Relaxed structures from a DFT study of interstitial Mn inside the layer in free-standing monolayer 2H-WS2

They can include metastable forms and reference structures, such as a clean host or a free molecule. Learned potentials proposed many of the starting structures, and made any amorphous part.

A slab (MnS72W36, net moment 1 μB), relaxed in rev-vdW-DF2:
109
Lattice="19.0394 0 0 -9.5197 16.4886 0 0 0 19" pbc="T T F"
S -7.625 15.4 7.544
S 6.38 1.84 7.843
S 3.152 1.889 7.839
S 4.777 4.581 7.833
S 3.172 7.339 7.818
S 6.368 7.318 7.824
S 11.118 10.048 7.842
S 1.575 10.085 7.831
S 4.751 10.076 7.818
S 7.942 10.065 7.833
S -6.288 12.747 7.794
S -3.143 12.81 7.826
S 9.461 12.819 7.839
S -4.661 15.565 7.795
S 9.566 1.838 7.899
S -1.599 4.609 7.948
S 1.566 4.601 7.902
S 7.97 4.573 7.859
S 11.15 4.557 7.925
S -3.18 7.318 7.906
S -0.012 7.339 7.87
S 9.546 7.304 7.859
S 12.713 7.288 7.899
S -4.745 10.049 7.853
S -1.588 10.072 7.85
S 0.004 12.832 7.851
S 3.159 12.832 7.871
S 6.32 12.837 7.904
S -1.554 15.578 7.854
S 1.594 15.587 7.907
S 4.729 15.572 7.949
S 12.76 1.839 7.996
S 14.309 4.521 7.996
S -0.041 1.857 8.142
S 15.944 1.788 8.171
S 7.894 15.602 8.151
Mn -9.139 16.271 8.873
W -7.891 13.721 9.3
W -6.305 16.466 9.3
W 6.372 0.003 9.414
W 4.778 2.747 9.407
W 7.947 2.749 9.442
W 3.202 5.53 9.409
W 6.363 5.495 9.411
W 4.77 8.241 9.389
W 7.945 8.234 9.411
W 11.115 8.235 9.441
W 1.595 8.265 9.412
W -6.334 10.973 9.413
W -3.17 10.996 9.423
W -0.005 10.997 9.421
W 3.161 10.978 9.413
W 6.333 10.955 9.41
W 9.533 10.982 9.407
W -4.737 13.73 9.377
W -1.586 13.739 9.423
W 9.51 -0.001 9.465
W 11.121 2.742 9.518
W 1.625 2.815 9.524
W -3.173 5.539 9.537
W 9.534 5.491 9.456
W 12.708 5.49 9.517
W -0.003 5.564 9.499
W -4.761 8.257 9.463
W -1.584 8.271 9.453
W 1.566 13.729 9.454
W 4.7 13.712 9.5
W 7.896 13.676 9.527
W 3.137 16.47 9.538
W 14.31 2.733 9.624
W -1.537 2.978 9.704
W 6.172 16.334 9.705
W 18.239 0.466 10.515
S -8.055 15.646 10.737
S -6.35 12.845 10.94
S -4.777 15.569 10.941
S 3.214 1.785 10.976
S 6.347 1.831 10.998
S 4.779 4.582 10.981
S 7.928 4.585 11.012
S 1.667 4.701 11.033
S 6.351 7.328 10.977
S 9.516 7.335 11.011
S 0.03 7.411 11.033
S 3.199 7.356 10.979
S 12.688 7.355 11.05
S 4.75 10.044 10.979
S -4.759 10.105 11.014
S -1.587 10.107 11.011
S 1.584 10.08 10.993
S 7.944 10.063 10.981
S 11.11 10.081 10.997
S 6.283 12.697 11.034
S -3.185 12.833 10.988
S -0.025 12.812 11.012
S 3.118 12.76 11.034
S 9.584 12.817 10.977
S -1.609 15.561 11.015
S 9.496 1.827 11.051
S 12.665 1.816 11.137
S 11.093 4.591 11.072
S 14.282 4.616 11.136
S -3.178 7.408 11.06
S 1.517 15.54 11.062
S 15.938 1.793 11.228
S -1.585 4.819 11.193
S 4.555 15.456 11.194
S 0.117 2.358 11.455
S 7.537 15.213 11.456

A slab (MnS72W36, charge -1), relaxed in rev-vdW-DF2:
109
Lattice="19.0394 0 0 -9.5197 16.4886 0 0 0 19" pbc="T T F"
S -7.708 15.442 7.538
S 6.363 1.836 7.793
S 9.563 1.836 7.84
S 3.129 1.875 7.817
S 4.768 4.569 7.781
S 7.965 4.569 7.8
S -3.18 7.308 7.848
S -0.015 7.326 7.81
S 3.167 7.331 7.756
S 6.366 7.317 7.764
S 9.545 7.306 7.801
S 12.711 7.289 7.84
S -4.755 10.055 7.795
S -1.594 10.071 7.785
S 1.574 10.084 7.765
S 4.754 10.081 7.757
S 7.947 10.075 7.781
S 11.111 10.061 7.794
S -6.318 12.776 7.762
S -3.158 12.816 7.77
S 0.001 12.833 7.786
S 3.168 12.839 7.81
S 9.46 12.841 7.818
S -4.704 15.572 7.762
S -1.566 15.579 7.795
S 1.601 15.588 7.848
S 12.77 1.835 7.945
S 14.315 4.513 7.945
S -1.592 4.574 7.911
S 1.555 4.572 7.862
S 11.151 4.554 7.866
S 6.338 12.856 7.862
S 4.762 15.58 7.912
S -0.039 1.818 8.086
S 15.958 1.779 8.142
S 7.926 15.613 8.086
Mn -9.169 16.287 9.011
W 4.765 8.241 9.325
W 1.591 8.263 9.347
W 3.159 10.979 9.347
W -7.904 13.742 9.295
W -4.745 13.732 9.334
W -6.333 16.463 9.295
W 6.363 -0.001 9.363
W 4.769 2.742 9.366
W 7.943 2.746 9.384
W 3.196 5.525 9.353
W 6.358 5.493 9.351
W 9.532 5.489 9.395
W -0.007 5.559 9.45
W 7.942 8.236 9.352
W 11.113 8.237 9.384
W -4.761 8.257 9.402
W -1.586 8.269 9.389
W -6.338 10.979 9.363
W -3.173 10.997 9.361
W -0.007 10.997 9.353
W 6.333 10.958 9.354
W 9.529 10.987 9.367
W -1.59 13.738 9.361
W 1.566 13.727 9.389
W -0.011 16.484 9.402
W 11.12 2.739 9.458
W 1.606 2.799 9.5
W -3.167 5.533 9.483
W 12.708 5.489 9.458
W 4.703 13.715 9.45
W 7.898 13.698 9.501
W 3.145 16.465 9.483
W 14.311 2.73 9.582
W -1.53 2.954 9.69
W 6.197 16.337 9.69
W 18.233 0.465 10.642
S -8.026 15.626 10.792
S 6.347 1.827 10.945
S 4.776 4.586 10.927
S 7.925 4.583 10.95
S 6.345 7.329 10.914
S 3.194 7.358 10.914
S 4.745 10.043 10.915
S -1.587 10.106 10.945
S 1.581 10.079 10.925
S 7.936 10.06 10.928
S 11.111 10.078 10.946
S -6.344 12.837 10.905
S -3.181 12.829 10.931
S -0.026 12.81 10.945
S -4.77 15.565 10.905
S 3.213 1.788 10.951
S 9.495 1.822 10.988
S 11.092 4.589 11.01
S 1.666 4.707 10.985
S 9.513 7.333 10.95
S -3.176 7.408 10.998
S 0.027 7.414 10.972
S 12.689 7.355 10.988
S -4.757 10.103 10.954
S 6.276 12.692 10.986
S 3.113 12.758 10.972
S 9.578 12.812 10.951
S 1.517 15.536 10.998
S -1.608 15.557 10.954
S 12.658 1.811 11.083
S 14.28 4.621 11.082
S -1.584 4.822 11.146
S 4.552 15.45 11.146
S 15.916 1.804 11.202
S 0.122 2.406 11.462
S 7.498 15.179 11.462

A slab (MnS72W36, charge -2, net moment 1 μB), relaxed in rev-vdW-DF2:
109
Lattice="19.0394 0 0 -9.5197 16.4886 0 0 0 19" pbc="T T F"
S -7.681 15.427 7.532
S 6.372 1.834 7.838
S 4.772 4.578 7.824
S 7.972 4.567 7.849
S 3.166 7.341 7.803
S 6.367 7.317 7.81
S 9.551 7.302 7.849
S -4.755 10.058 7.848
S -1.598 10.077 7.838
S 1.567 10.088 7.815
S 4.746 10.077 7.803
S 7.941 10.067 7.825
S 11.117 10.054 7.839
S -6.321 12.777 7.805
S -3.163 12.819 7.822
S -0.006 12.834 7.838
S -4.706 15.574 7.805
S -1.567 15.578 7.848
S 9.571 1.832 7.89
S 3.141 1.883 7.85
S 11.161 4.549 7.917
S -1.585 4.592 7.947
S 1.562 4.605 7.885
S -3.177 7.312 7.899
S -0.017 7.339 7.858
S 12.719 7.284 7.891
S 3.156 12.834 7.859
S 6.313 12.833 7.886
S 9.459 12.827 7.852
S 1.599 15.584 7.9
S 4.751 15.565 7.947
S 12.78 1.826 7.995
S 14.328 4.508 7.995
S -0.014 1.843 8.105
S 7.917 15.58 8.107
S 15.977 1.768 8.18
Mn -9.171 16.289 8.95
W -7.918 13.742 9.323
W -6.34 16.475 9.322
W 6.358 -0.001 9.411
W 4.776 2.747 9.404
W 7.949 2.743 9.431
W 3.194 5.534 9.396
W 6.362 5.494 9.397
W 9.539 5.485 9.443
W 4.765 8.241 9.372
W 7.943 8.232 9.397
W 11.119 8.233 9.431
W -1.587 8.276 9.441
W 1.59 8.269 9.397
W -6.34 10.983 9.411
W -3.176 11.001 9.414
W -0.012 10.999 9.407
W 3.153 10.977 9.397
W 6.324 10.955 9.397
W 9.528 10.979 9.405
W -4.754 13.737 9.381
W -1.596 13.739 9.414
W 1.559 13.725 9.441
W 11.13 2.732 9.508
W 1.63 2.84 9.519
W -3.153 5.535 9.532
W 12.719 5.484 9.508
W -0.001 5.568 9.492
W -4.759 8.257 9.454
W 4.697 13.705 9.493
W 7.875 13.657 9.521
W -0.011 16.482 9.454
W 3.15 16.452 9.532
W 14.331 2.718 9.624
W -1.514 2.97 9.716
W 6.191 16.315 9.717
W 18.259 0.451 10.591
S -6.364 12.852 10.944
S -8.054 15.643 10.856
S -4.792 15.575 10.944
S 3.213 1.798 10.977
S 6.347 1.83 10.989
S 9.501 1.821 11.037
S 4.777 4.588 10.968
S 7.929 4.582 10.995
S 1.667 4.716 11.034
S 6.347 7.328 10.96
S 9.517 7.331 10.996
S -3.173 7.407 11.049
S 0.028 7.418 11.02
S 3.195 7.361 10.962
S 12.694 7.35 11.038
S 4.742 10.041 10.962
S -4.762 10.107 11.005
S -1.591 10.111 10.999
S 1.578 10.081 10.977
S 7.935 10.058 10.969
S 11.108 10.077 10.989
S 6.269 12.687 11.035
S -3.193 12.836 10.982
S -0.032 12.811 10.999
S 3.109 12.756 11.021
S 9.57 12.807 10.978
S 1.519 15.533 11.049
S -1.614 15.559 11.004
S 12.675 1.804 11.128
S 11.101 4.583 11.057
S 14.295 4.61 11.128
S 15.948 1.785 11.22
S -1.568 4.818 11.194
S 4.563 15.438 11.194
S 0.145 2.373 11.467
S 7.537 15.177 11.468
